Relaxed structures: Mn2AlAs3

Hydrostatic pressure was applied to Mn2AlAs3. The atoms and the lattice relaxed at each pressure.

Mn2AlAs3 (P-6m2), spin-polarized, unstable to distortion according to a learned potential, relaxed in PBEsol (VASP):
{"group": "P-6m2", "cell": {"a": 3.75, "c": 8.141}, "sites": [["Al", "1f", "2/3", "1/3", 0.5], ["As", "1a", 0, 0, 0], ["As", "2h", "1/3", "2/3", 0.3092], ["Mn", "2i", "2/3", "1/3", 0.1609]]}

Mn2AlAs3 (P-6m2), at 3 GPa, spin-polarized, relaxed in PBEsol (VASP):
{"group": "P-6m2", "cell": {"a": 3.713, "c": 8.013}, "sites": [["Al", "1f", "2/3", "1/3", 0.5], ["As", "1a", 0, 0, 0], ["As", "2h", "1/3", "2/3", 0.3088], ["Mn", "2i", "2/3", "1/3", 0.1612]]}

Mn2AlAs3 (P-6m2), at 6 GPa, spin-polarized, relaxed in PBEsol (VASP) (doubtful: the run may have ended in a false, metastable or unconverged electronic or spin state):
{"group": "P-6m2", "cell": {"a": 3.671, "c": 7.951}, "sites": [["Al", "1f", "2/3", "1/3", 0.5], ["As", "1a", 0, 0, 0], ["As", "2h", "1/3", "2/3", 0.3089], ["Mn", "2i", "2/3", "1/3", 0.161]]}

Mn2AlAs3 (P-6m2), at 9 GPa, spin-polarized, relaxed in PBEsol (VASP):
{"group": "P-6m2", "cell": {"a": 3.755, "c": 7.06}, "sites": [["Al", "1f", "2/3", "1/3", 0.5], ["As", "1a", 0, 0, 0], ["As", "2h", "1/3", "2/3", 0.2919], ["Mn", "2i", "2/3", "1/3", 0.1608]]}
